Relaxed structures from a DFT study of Mo at the coincidence interface of Ru(0001) with bcc Ta(110)

They can include metastable forms and reference structures, such as a clean host or a free molecule. Learned potentials proposed many of the starting structures, and made any amorphous part.

A periodic cell (MoRu83Ta40), relaxed in r2SCAN with the first 22 atoms held:
124
Lattice="-4.0563 7.0257 0 -6.7605 -7.0257 0 -0.5443 -0.341 24.4468" pbc="T T T"
Ta -5.84 -5.061 20.402
Ta -8.843 -3.606 20.443
Ta -6.482 -2.196 20.449
Ta -9.472 -0.865 20.43
Ta -4.063 -0.865 20.43
Ta -7.08 0.648 20.432
Ta -1.671 0.648 20.432
Ta -4.488 1.965 20.402
Ta -7.491 3.42 20.443
Ta -5.131 4.83 20.449
Ru -6.695 -4.581 22.696
Ru -5.197 -2.349 22.712
Ru -7.977 -2.241 22.729
Ru -2.569 -2.241 22.729
Ru -9.255 0.135 22.736
Ru -3.846 0.135 22.736
Ru -7.994 2.344 22.735
Ru -2.585 2.344 22.735
Ru -5.344 2.445 22.696
Ru -3.846 4.677 22.712
Ru -6.494 -0.021 22.759
Ru -1.085 -0.021 22.759
Ru -6.041 -5.842 0.428
Ru -7.423 -3.502 0.422
Ru -4.711 -3.524 0.413
Ru -8.757 -1.156 0.424
Ru -6.038 -1.188 0.426
Ru -3.349 -1.155 0.42
Ru -7.371 1.162 0.443
Ru -4.688 1.184 0.428
Ru -1.964 1.163 0.444
Ru -6.071 3.525 0.421
Ru -3.359 3.502 0.415
Ru -4.686 5.838 0.426
Ru -6.051 -4.283 2.528
Ru -4.686 -1.957 2.524
Ru -7.4 -1.949 2.529
Ru -1.992 -1.95 2.525
Ru -8.745 0.392 2.532
Ru -6.037 0.384 2.534
Ru -3.336 0.393 2.532
Ru -0.627 0.384 2.536
Ru -7.401 2.734 2.527
Ru -4.701 2.74 2.53
Ru -1.993 2.733 2.529
Ru -3.335 5.07 2.528
Ru -6.048 -5.852 4.662
Ru -7.401 -3.519 4.669
Ru -4.694 -3.512 4.677
Ru -8.748 -1.171 4.684
Ru -6.038 -1.165 4.665
Ru -3.341 -1.171 4.673
Ru -7.391 1.172 4.664
Ru -4.692 1.173 4.67
Ru -1.988 1.173 4.675
Ru -6.045 3.514 4.677
Ru -3.338 3.509 4.672
Ru -4.691 5.861 4.667
Ru -6.04 -4.294 6.821
Ru -7.379 -1.956 6.815
Ru -1.973 -1.955 6.812
Ru -4.685 -1.948 6.819
Ru -8.749 0.395 6.811
Ru -6.052 0.395 6.815
Ru -3.34 0.387 6.816
Ru -0.636 0.395 6.818
Ru -7.395 2.74 6.823
Ru -4.686 2.731 6.821
Ru -1.987 2.744 6.831
Ru -3.34 5.074 6.818
Ru -6.053 -5.863 8.926
Ru -7.39 -3.527 8.941
Ru -4.697 -3.496 8.928
Mo -8.707 -1.182 8.926
Ru -3.297 -1.185 8.908
Ru -6.022 -1.148 8.928
Ru -7.407 1.184 8.924
Ru -4.701 1.162 8.923
Ru -2.008 1.183 8.929
Ru -6.033 3.509 8.931
Ru -3.345 3.522 8.932
Ru -4.695 5.867 8.926
Ru -5.998 -4.362 11.071
Ru -7.229 -2.034 11.118
Ru -10.039 -1.895 11.079
Ru -4.623 -1.888 11.059
Ru -8.779 0.323 11.083
Ru -3.378 0.333 11.06
Ru -6.112 0.47 11.056
Ru -0.693 0.47 11.06
Ru -4.652 2.662 11.079
Ru -7.434 2.781 11.081
Ru -2.025 2.786 11.087
Ru -5.905 4.997 11.09
Ta -7.414 -4.322 13.352
Ta -5.023 -2.953 13.356
Ta -8.073 -1.468 13.382
Ta -2.646 -1.477 13.381
Ta -10.878 -0.164 13.388
Ta -5.465 -0.165 13.376
Ta -8.46 1.337 13.375
Ta -3.039 1.321 13.371
Ta -6.067 2.701 13.352
Ta -3.678 4.06 13.364
Ta -5.934 -5.006 15.729
Ta -8.892 -3.625 15.725
Ta -6.486 -2.21 15.744
Ta -9.457 -0.804 15.737
Ta -4.048 -0.805 15.729
Ta -6.997 0.587 15.736
Ta -1.589 0.587 15.744
Ta -4.579 2.017 15.725
Ta -7.543 3.398 15.726
Ta -5.135 4.814 15.746
Ta -7.395 -4.325 18.052
Ta -4.989 -2.907 18.071
Ta -7.951 -1.526 18.072
Ta -2.544 -1.527 18.072
Ta -10.944 -0.097 18.071
Ta -5.535 -0.099 18.067
Ta -8.49 1.302 18.071
Ta -3.082 1.302 18.071
Ta -6.041 2.7 18.051
Ta -3.637 4.12 18.072

A periodic cell (MoRu83Ta40), relaxed in r2SCAN with the first 22 atoms held:
124
Lattice="-4.0563 7.0257 0 -6.7605 -7.0257 0 -0.5443 -0.341 24.4468" pbc="T T T"
Ta -5.84 -5.061 20.402
Ta -8.843 -3.606 20.443
Ta -6.482 -2.196 20.449
Ta -9.472 -0.865 20.43
Ta -4.063 -0.865 20.43
Ta -7.08 0.648 20.432
Ta -1.671 0.648 20.432
Ta -4.488 1.965 20.402
Ta -7.491 3.42 20.443
Ta -5.131 4.83 20.449
Ru -6.695 -4.581 22.696
Ru -5.197 -2.349 22.712
Ru -7.977 -2.241 22.729
Ru -2.569 -2.241 22.729
Ru -9.255 0.135 22.736
Ru -3.846 0.135 22.736
Ru -7.994 2.344 22.735
Ru -2.585 2.344 22.735
Ru -5.344 2.445 22.696
Ru -3.846 4.677 22.712
Ru -6.494 -0.021 22.759
Ru -1.085 -0.021 22.759
Ru -6.041 -5.841 0.426
Ru -7.424 -3.499 0.422
Ru -4.712 -3.523 0.414
Ru -8.757 -1.154 0.42
Ru -6.04 -1.187 0.426
Ru -3.349 -1.154 0.42
Ru -7.372 1.164 0.443
Ru -4.688 1.185 0.427
Ru -1.965 1.163 0.444
Ru -6.072 3.527 0.422
Ru -3.36 3.503 0.418
Ru -4.688 5.839 0.427
Ru -6.052 -4.282 2.529
Ru -4.688 -1.955 2.527
Ru -7.401 -1.948 2.528
Ru -1.992 -1.948 2.529
Ru -8.745 0.396 2.528
Ru -6.039 0.385 2.533
Ru -3.338 0.394 2.533
Ru -0.629 0.386 2.531
Ru -7.405 2.733 2.527
Ru -4.701 2.743 2.533
Ru -1.995 2.733 2.531
Ru -3.336 5.07 2.528
Ru -6.046 -5.85 4.668
Ru -7.397 -3.507 4.67
Ru -4.696 -3.51 4.678
Ru -8.746 -1.168 4.665
Ru -6.044 -1.169 4.673
Ru -3.342 -1.169 4.676
Ru -7.399 1.174 4.672
Ru -4.691 1.172 4.663
Ru -1.994 1.169 4.667
Ru -6.05 3.518 4.671
Ru -3.344 3.516 4.689
Ru -4.696 5.857 4.665
Ru -6.043 -4.292 6.818
Ru -7.39 -1.956 6.815
Ru -1.974 -1.957 6.818
Ru -4.688 -1.947 6.822
Ru -8.752 0.391 6.814
Ru -6.053 0.398 6.813
Ru -3.342 0.396 6.821
Ru -0.644 0.399 6.812
Ru -7.397 2.743 6.823
Ru -4.697 2.732 6.819
Ru -1.986 2.739 6.822
Ru -3.334 5.083 6.82
Ru -6.057 -5.857 8.923
Ru -7.384 -3.508 8.931
Ru -4.7 -3.494 8.93
Ru -8.704 -1.175 8.911
Ru -6.045 -1.16 8.923
Ru -3.305 -1.178 8.911
Ru -7.421 1.192 8.925
Ru -4.705 1.157 8.926
Ru -2.016 1.179 8.93
Ru -6.054 3.509 8.938
Ru -4.697 5.873 8.926
Mo -3.352 3.532 8.957
Ru -6.013 -4.354 11.076
Ru -7.272 -2.017 11.084
Ru -10.053 -1.852 11.075
Ru -4.646 -1.879 11.06
Ru -3.388 0.345 11.067
Ru -8.797 0.351 11.059
Ru -6.127 0.469 11.053
Ru -0.712 0.478 11.063
Ru -4.668 2.664 11.098
Ru -7.439 2.789 11.089
Ru -2.022 2.799 11.106
Ru -5.907 5.004 11.086
Ta -7.406 -4.318 13.36
Ta -5.005 -2.96 13.356
Ta -8.049 -1.477 13.384
Ta -2.641 -1.469 13.379
Ta -10.864 -0.165 13.383
Ta -5.459 -0.161 13.376
Ta -8.446 1.324 13.37
Ta -3.036 1.317 13.38
Ta -6.062 2.708 13.359
Ta -3.654 4.051 13.356
Ta -5.926 -5.01 15.727
Ta -8.886 -3.63 15.731
Ta -6.48 -2.213 15.742
Ta -9.448 -0.808 15.731
Ta -4.043 -0.804 15.729
Ta -6.991 0.586 15.74
Ta -1.58 0.583 15.743
Ta -4.576 2.018 15.729
Ta -7.538 3.399 15.729
Ta -5.127 4.812 15.742
Ta -7.391 -4.327 18.053
Ta -4.986 -2.905 18.071
Ta -7.948 -1.527 18.071
Ta -2.54 -1.526 18.071
Ta -10.94 -0.101 18.069
Ta -5.531 -0.098 18.069
Ta -8.487 1.302 18.07
Ta -3.078 1.302 18.072
Ta -6.04 2.7 18.053
Ta -3.634 4.119 18.072

A periodic cell (MoRu83Ta40), relaxed in r2SCAN with the first 22 atoms held:
124
Lattice="-4.0563 7.0257 0 -6.7605 -7.0257 0 -0.5443 -0.341 24.4468" pbc="T T T"
Ta -5.84 -5.061 20.402
Ta -8.843 -3.606 20.443
Ta -6.482 -2.196 20.449
Ta -9.472 -0.865 20.43
Ta -4.063 -0.865 20.43
Ta -7.08 0.648 20.432
Ta -1.671 0.648 20.432
Ta -4.488 1.965 20.402
Ta -7.491 3.42 20.443
Ta -5.131 4.83 20.449
Ru -6.695 -4.581 22.696
Ru -5.197 -2.349 22.712
Ru -7.977 -2.241 22.729
Ru -2.569 -2.241 22.729
Ru -9.255 0.135 22.736
Ru -3.846 0.135 22.736
Ru -7.994 2.344 22.735
Ru -2.585 2.344 22.735
Ru -5.344 2.445 22.696
Ru -3.846 4.677 22.712
Ru -6.494 -0.021 22.759
Ru -1.085 -0.021 22.759
Ru -6.043 -5.845 0.428
Ru -7.426 -3.504 0.425
Ru -4.714 -3.526 0.414
Ru -8.761 -1.157 0.42
Ru -6.041 -1.191 0.425
Ru -3.352 -1.157 0.42
Ru -7.374 1.16 0.442
Ru -4.69 1.182 0.427
Ru -1.965 1.16 0.444
Ru -6.074 3.522 0.422
Ru -3.362 3.5 0.414
Ru -4.689 5.835 0.425
Ru -6.058 -4.289 2.533
Ru -7.404 -1.954 2.529
Ru -4.692 -1.962 2.526
Ru -1.995 -1.954 2.528
Ru -8.748 0.389 2.528
Ru -6.041 0.381 2.531
Ru -3.342 0.387 2.53
Ru -0.633 0.38 2.535
Ru -7.405 2.727 2.527
Ru -4.707 2.737 2.529
Ru -1.997 2.728 2.531
Ru -3.339 5.064 2.526
Ru -6.055 -5.863 4.661
Ru -7.404 -3.521 4.689
Ru -4.699 -3.514 4.673
Ru -8.761 -1.179 4.667
Ru -6.043 -1.176 4.665
Ru -3.348 -1.18 4.673
Ru -7.403 1.163 4.671
Ru -4.699 1.168 4.668
Ru -1.993 1.16 4.666
Ru -6.052 3.505 4.678
Ru -3.352 3.512 4.67
Ru -4.696 5.849 4.676
Ru -6.043 -4.306 6.817
Ru -7.394 -1.961 6.814
Ru -4.698 -1.962 6.821
Ru -1.986 -1.967 6.815
Ru -8.759 0.377 6.814
Ru -6.058 0.389 6.813
Ru -3.35 0.378 6.815
Ru -0.651 0.393 6.819
Ru -7.408 2.727 6.823
Ru -4.696 2.722 6.819
Ru -2.003 2.724 6.822
Ru -3.337 5.066 6.824
Ru -6.065 -5.884 8.929
Ru -4.699 -3.498 8.935
Ru -8.728 -1.194 8.909
Ru -6.035 -1.169 8.927
Ru -3.321 -1.198 8.907
Ru -7.432 1.168 8.924
Ru -4.71 1.157 8.924
Ru -2.022 1.161 8.928
Ru -6.05 3.489 8.93
Ru -3.373 3.519 8.931
Ru -4.693 5.855 8.925
Mo -7.408 -3.536 8.951
Ru -5.996 -4.385 11.097
Ru -7.277 -2.047 11.101
Ru -10.053 -1.899 11.063
Ru -4.653 -1.901 11.069
Ru -8.8 0.317 11.065
Ru -3.401 0.321 11.062
Ru -6.133 0.457 11.059
Ru -0.728 0.459 11.065
Ru -4.673 2.65 11.081
Ru -7.442 2.766 11.077
Ru -2.056 2.755 11.092
Ru -5.927 4.988 11.075
Ta -7.396 -4.29 13.343
Ta -4.996 -2.931 13.37
Ta -8.031 -1.441 13.386
Ta -2.621 -1.448 13.377
Ta -10.845 -0.14 13.381
Ta -5.437 -0.135 13.383
Ta -8.432 1.35 13.369
Ta -3.023 1.344 13.367
Ta -6.044 2.73 13.352
Ta -3.644 4.09 13.362
Ta -5.917 -4.99 15.729
Ta -8.876 -3.606 15.724
Ta -6.469 -2.192 15.746
Ta -9.441 -0.785 15.735
Ta -4.028 -0.788 15.729
Ta -6.981 0.605 15.741
Ta -1.571 0.605 15.74
Ta -4.564 2.036 15.729
Ta -7.524 3.415 15.727
Ta -5.116 4.833 15.741
Ta -7.387 -4.316 18.051
Ta -4.98 -2.897 18.072
Ta -7.943 -1.517 18.073
Ta -2.534 -1.517 18.071
Ta -10.935 -0.087 18.068
Ta -5.525 -0.089 18.068
Ta -8.48 1.312 18.072
Ta -3.073 1.312 18.072
Ta -6.034 2.709 18.052
Ta -3.629 4.129 18.071

A periodic cell (MoRu83Ta40), relaxed in r2SCAN with the first 22 atoms held:
124
Lattice="-4.0563 7.0257 0 -6.7605 -7.0257 0 -0.5443 -0.341 24.4468" pbc="T T T"
Ta -5.84 -5.061 20.402
Ta -8.843 -3.606 20.443
Ta -6.482 -2.196 20.449
Ta -9.472 -0.865 20.43
Ta -4.063 -0.865 20.43
Ta -7.08 0.648 20.432
Ta -1.671 0.648 20.432
Ta -4.488 1.965 20.402
Ta -7.491 3.42 20.443
Ta -5.131 4.83 20.449
Ru -6.695 -4.581 22.696
Ru -5.197 -2.349 22.712
Ru -7.977 -2.241 22.729
Ru -2.569 -2.241 22.729
Ru -9.255 0.135 22.736
Ru -3.846 0.135 22.736
Ru -7.994 2.344 22.735
Ru -2.585 2.344 22.735
Ru -5.344 2.445 22.696
Ru -3.846 4.677 22.712
Ru -6.494 -0.021 22.759
Ru -1.085 -0.021 22.759
Ru -6.047 -5.842 0.427
Ru -7.43 -3.502 0.422
Ru -4.718 -3.525 0.414
Ru -8.764 -1.156 0.418
Ru -6.046 -1.19 0.425
Ru -3.356 -1.156 0.421
Ru -7.379 1.162 0.444
Ru -4.695 1.183 0.428
Ru -1.971 1.162 0.448
Ru -6.078 3.524 0.421
Ru -3.367 3.501 0.414
Ru -4.695 5.837 0.426
Ru -6.065 -4.287 2.532
Ru -7.412 -1.95 2.525
Ru -4.701 -1.96 2.525
Ru -2.004 -1.952 2.528
Ru -8.756 0.39 2.529
Ru -6.051 0.381 2.533
Ru -3.348 0.39 2.534
Ru -0.641 0.382 2.536
Ru -7.414 2.729 2.53
Ru -4.713 2.739 2.532
Ru -2.006 2.729 2.531
Ru -3.347 5.067 2.523
Ru -6.06 -5.852 4.66
Ru -7.41 -3.517 4.673
Ru -4.713 -3.517 4.678
Ru -8.767 -1.176 4.673
Ru -6.06 -1.174 4.672
Ru -3.355 -1.18 4.667
Ru -7.415 1.167 4.672
Ru -4.713 1.174 4.663
Ru -2.006 1.167 4.683
Ru -6.063 3.508 4.68
Ru -3.365 3.51 4.671
Ru -4.711 5.847 4.665
Ru -6.068 -4.304 6.824
Ru -7.408 -1.961 6.814
Ru -4.71 -1.956 6.817
Ru -1.999 -1.958 6.818
Ru -8.774 0.383 6.814
Ru -6.073 0.394 6.811
Ru -3.369 0.381 6.815
Ru -0.659 0.392 6.813
Ru -7.422 2.731 6.825
Ru -4.707 2.723 6.824
Ru -2.013 2.737 6.819
Ru -3.358 5.071 6.818
Ru -6.072 -5.861 8.928
Ru -7.409 -3.531 8.936
Ru -4.732 -3.508 8.928
Ru -8.745 -1.187 8.907
Ru -6.06 -1.159 8.919
Ru -3.334 -1.201 8.911
Ru -7.449 1.174 8.928
Ru -4.743 1.159 8.929
Ru -6.064 3.494 8.93
Ru -3.383 3.525 8.936
Ru -4.714 5.857 8.923
Mo -2.036 1.175 8.953
Ru -6.046 -4.37 11.087
Ru -7.297 -2.024 11.066
Ru -4.683 -1.891 11.058
Ru -8.827 0.327 11.065
Ru -3.446 0.312 11.078
Ru -6.163 0.462 11.076
Ru -0.767 0.463 11.102
Ru -4.681 2.656 11.082
Ru -7.468 2.774 11.075
Ru -2.054 2.799 11.097
Ru -5.953 5 11.063
Ru -3.324 5.145 11.065
Ta -6.043 2.733 13.346
Ta -7.38 -4.296 13.364
Ta -4.98 -2.945 13.358
Ta -8.022 -1.452 13.377
Ta -2.604 -1.446 13.379
Ta -10.832 -0.141 13.393
Ta -5.425 -0.138 13.382
Ta -8.417 1.337 13.366
Ta -2.992 1.342 13.365
Ta -3.634 4.077 13.364
Ta -5.906 -4.998 15.729
Ta -8.868 -3.614 15.728
Ta -6.457 -2.197 15.737
Ta -9.423 -0.796 15.738
Ta -4.019 -0.79 15.726
Ta -6.968 0.599 15.742
Ta -1.559 0.596 15.748
Ta -4.557 2.033 15.726
Ta -7.518 3.413 15.725
Ta -5.106 4.829 15.738
Ta -7.382 -4.32 18.053
Ta -4.976 -2.899 18.07
Ta -7.935 -1.521 18.071
Ta -2.528 -1.519 18.069
Ta -10.927 -0.092 18.072
Ta -5.52 -0.091 18.066
Ta -8.475 1.31 18.072
Ta -3.069 1.309 18.073
Ta -6.03 2.707 18.051
Ta -3.624 4.125 18.071

A periodic cell (MoRu83Ta40), relaxed in r2SCAN with the first 22 atoms held:
124
Lattice="-4.0563 7.0257 0 -6.7605 -7.0257 0 -0.5443 -0.341 24.4468" pbc="T T T"
Ta -5.84 -5.061 20.402
Ta -8.843 -3.606 20.443
Ta -6.482 -2.196 20.449
Ta -9.472 -0.865 20.43
Ta -4.063 -0.865 20.43
Ta -7.08 0.648 20.432
Ta -1.671 0.648 20.432
Ta -4.488 1.965 20.402
Ta -7.491 3.42 20.443
Ta -5.131 4.83 20.449
Ru -6.695 -4.581 22.696
Ru -5.197 -2.349 22.712
Ru -7.977 -2.241 22.729
Ru -2.569 -2.241 22.729
Ru -9.255 0.135 22.736
Ru -3.846 0.135 22.736
Ru -7.994 2.344 22.735
Ru -2.585 2.344 22.735
Ru -5.344 2.445 22.696
Ru -3.846 4.677 22.712
Ru -6.494 -0.021 22.759
Ru -1.085 -0.021 22.759
Ru -6.043 -5.842 0.427
Ru -7.426 -3.502 0.421
Ru -4.714 -3.525 0.414
Ru -8.76 -1.156 0.419
Ru -6.042 -1.189 0.427
Ru -3.352 -1.156 0.42
Ru -7.375 1.162 0.444
Ru -4.691 1.183 0.43
Ru -1.966 1.162 0.444
Ru -6.075 3.524 0.422
Ru -3.362 3.501 0.414
Ru -4.69 5.836 0.424
Ru -6.058 -4.285 2.532
Ru -7.406 -1.952 2.526
Ru -4.693 -1.958 2.526
Ru -1.996 -1.95 2.524
Ru -8.751 0.39 2.529
Ru -6.041 0.384 2.537
Ru -3.342 0.391 2.532
Ru -0.632 0.382 2.532
Ru -7.406 2.73 2.529
Ru -4.706 2.739 2.533
Ru -1.998 2.731 2.528
Ru -3.34 5.069 2.523
Ru -6.052 -5.855 4.669
Ru -7.406 -3.518 4.678
Ru -4.701 -3.514 4.679
Ru -8.757 -1.173 4.673
Ru -6.047 -1.178 4.667
Ru -3.352 -1.179 4.665
Ru -7.408 1.174 4.666
Ru -4.7 1.171 4.679
Ru -1.993 1.173 4.665
Ru -6.058 3.509 4.673
Ru -3.344 3.512 4.67
Ru -4.697 5.853 4.671
Ru -6.05 -4.298 6.823
Ru -7.395 -1.96 6.813
Ru -1.987 -1.96 6.813
Ru -4.695 -1.949 6.824
Ru -8.758 0.386 6.813
Ru -6.065 0.39 6.811
Ru -3.345 0.384 6.811
Ru -0.652 0.393 6.812
Ru -7.404 2.732 6.827
Ru -4.698 2.733 6.82
Ru -2.002 2.73 6.824
Ru -3.342 5.075 6.818
Ru -6.063 -5.87 8.922
Ru -7.408 -3.532 8.929
Ru -4.707 -3.499 8.93
Ru -8.72 -1.181 8.905
Ru -6.048 -1.173 8.928
Ru -3.318 -1.193 8.912
Ru -7.444 1.179 8.932
Mo -4.711 1.16 8.94
Ru -2.014 1.186 8.928
Ru -6.056 3.5 8.935
Ru -3.347 3.527 8.933
Ru -4.696 5.861 8.922
Ru -6.017 -4.365 11.071
Ru -7.283 -2.038 11.076
Ru -10.062 -1.886 11.061
Ru -4.655 -1.88 11.065
Ru -8.81 0.328 11.063
Ru -3.383 0.324 11.077
Ru -6.155 0.451 11.087
Ru -0.718 0.464 11.065
Ru -4.661 2.667 11.095
Ru -7.44 2.775 11.08
Ru -2.047 2.768 11.083
Ru -5.924 5.003 11.077
Ta -7.396 -4.304 13.348
Ta -4.998 -2.951 13.357
Ta -8.031 -1.455 13.375
Ta -2.626 -1.456 13.383
Ta -10.851 -0.152 13.381
Ta -5.423 -0.139 13.389
Ta -8.431 1.335 13.368
Ta -3.017 1.343 13.384
Ta -6.052 2.721 13.361
Ta -3.646 4.077 13.362
Ta -5.917 -4.999 15.726
Ta -8.878 -3.619 15.725
Ta -6.471 -2.202 15.738
Ta -9.437 -0.797 15.729
Ta -4.03 -0.795 15.732
Ta -6.981 0.597 15.741
Ta -1.569 0.594 15.746
Ta -4.566 2.028 15.735
Ta -7.527 3.408 15.728
Ta -5.118 4.825 15.743
Ta -7.387 -4.321 18.051
Ta -4.982 -2.901 18.07
Ta -7.943 -1.521 18.07
Ta -2.534 -1.521 18.073
Ta -10.934 -0.094 18.068
Ta -5.526 -0.093 18.069
Ta -8.482 1.308 18.071
Ta -3.073 1.308 18.074
Ta -6.036 2.704 18.054
Ta -3.629 4.124 18.072

A periodic cell (MoRu83Ta40), relaxed in r2SCAN with the first 22 atoms held:
124
Lattice="-4.0563 7.0257 0 -6.7605 -7.0257 0 -0.5443 -0.341 24.4468" pbc="T T T"
Ta -5.84 -5.061 20.402
Ta -8.843 -3.606 20.443
Ta -6.482 -2.196 20.449
Ta -9.472 -0.865 20.43
Ta -4.063 -0.865 20.43
Ta -7.08 0.648 20.432
Ta -1.671 0.648 20.432
Ta -4.488 1.965 20.402
Ta -7.491 3.42 20.443
Ta -5.131 4.83 20.449
Ru -6.695 -4.581 22.696
Ru -5.197 -2.349 22.712
Ru -7.977 -2.241 22.729
Ru -2.569 -2.241 22.729
Ru -9.255 0.135 22.736
Ru -3.846 0.135 22.736
Ru -7.994 2.344 22.735
Ru -2.585 2.344 22.735
Ru -5.344 2.445 22.696
Ru -3.846 4.677 22.712
Ru -6.494 -0.021 22.759
Ru -1.085 -0.021 22.759
Ru -6.04 -5.84 0.427
Ru -7.423 -3.499 0.422
Ru -4.712 -3.522 0.415
Ru -8.757 -1.152 0.42
Ru -6.039 -1.186 0.429
Ru -3.349 -1.152 0.419
Ru -7.372 1.165 0.444
Ru -4.688 1.186 0.428
Ru -1.963 1.165 0.444
Ru -6.071 3.527 0.42
Ru -3.359 3.504 0.413
Ru -4.687 5.84 0.425
Ru -6.052 -4.28 2.531
Ru -4.688 -1.953 2.527
Ru -7.399 -1.946 2.529
Ru -1.989 -1.946 2.525
Ru -8.744 0.395 2.531
Ru -6.037 0.387 2.536
Ru -3.336 0.396 2.53
Ru -0.628 0.388 2.534
Ru -7.4 2.736 2.527
Ru -4.699 2.747 2.529
Ru -1.994 2.735 2.528
Ru -3.337 5.072 2.523
Ru -6.043 -5.846 4.671
Ru -7.393 -3.514 4.67
Ru -4.697 -3.511 4.672
Ru -8.751 -1.162 4.668
Ru -6.041 -1.166 4.682
Ru -3.337 -1.162 4.666
Ru -7.402 1.176 4.663
Ru -4.686 1.18 4.662
Ru -1.988 1.175 4.672
Ru -6.044 3.517 4.676
Ru -3.341 3.519 4.677
Ru -4.689 5.861 4.673
Ru -6.037 -4.282 6.827
Ru -7.39 -1.952 6.813
Ru -4.679 -1.943 6.818
Ru -1.975 -1.95 6.812
Ru -8.744 0.392 6.819
Ru -6.046 0.408 6.81
Ru -3.342 0.392 6.815
Ru -0.641 0.405 6.815
Ru -7.395 2.744 6.823
Ru -4.686 2.74 6.822
Ru -1.987 2.743 6.823
Ru -3.33 5.085 6.818
Ru -6.047 -5.852 8.924
Ru -7.393 -3.522 8.937
Ru -4.695 -3.49 8.93
Ru -8.72 -1.173 8.909
Ru -3.288 -1.164 8.913
Mo -6.038 -1.147 8.935
Ru -7.425 1.191 8.93
Ru -4.686 1.174 8.927
Ru -2.016 1.185 8.928
Ru -6.04 3.515 8.932
Ru -3.339 3.545 8.927
Ru -4.681 5.873 8.922
Ru -6.001 -4.338 11.072
Ru -7.268 -2.007 11.101
Ru -10.046 -1.877 11.068
Ru -4.636 -1.876 11.081
Ru -8.787 0.34 11.065
Ru -3.388 0.34 11.072
Ru -6.106 0.509 11.08
Ru -0.697 0.488 11.053
Ru -4.649 2.692 11.065
Ru -7.435 2.792 11.08
Ru -2.032 2.785 11.08
Ru -5.909 5.015 11.089
Ta -6.058 2.698 13.347
Ta -7.414 -4.329 13.353
Ta -5.013 -2.982 13.367
Ta -8.06 -1.48 13.393
Ta -2.65 -1.484 13.386
Ta -10.88 -0.172 13.375
Ta -5.467 -0.195 13.383
Ta -8.449 1.31 13.373
Ta -3.046 1.316 13.371
Ta -3.664 4.057 13.357
Ta -5.931 -5.013 15.726
Ta -8.894 -3.634 15.727
Ta -6.483 -2.22 15.747
Ta -9.459 -0.81 15.733
Ta -4.045 -0.814 15.734
Ta -6.996 0.575 15.74
Ta -1.588 0.581 15.739
Ta -4.58 2.009 15.723
Ta -7.535 3.389 15.731
Ta -5.133 4.807 15.742
Ta -7.395 -4.329 18.052
Ta -4.988 -2.911 18.073
Ta -7.952 -1.53 18.073
Ta -2.541 -1.531 18.072
Ta -10.943 -0.101 18.069
Ta -5.534 -0.103 18.069
Ta -8.49 1.299 18.071
Ta -3.081 1.299 18.069
Ta -6.041 2.694 18.052
Ta -3.637 4.116 18.07
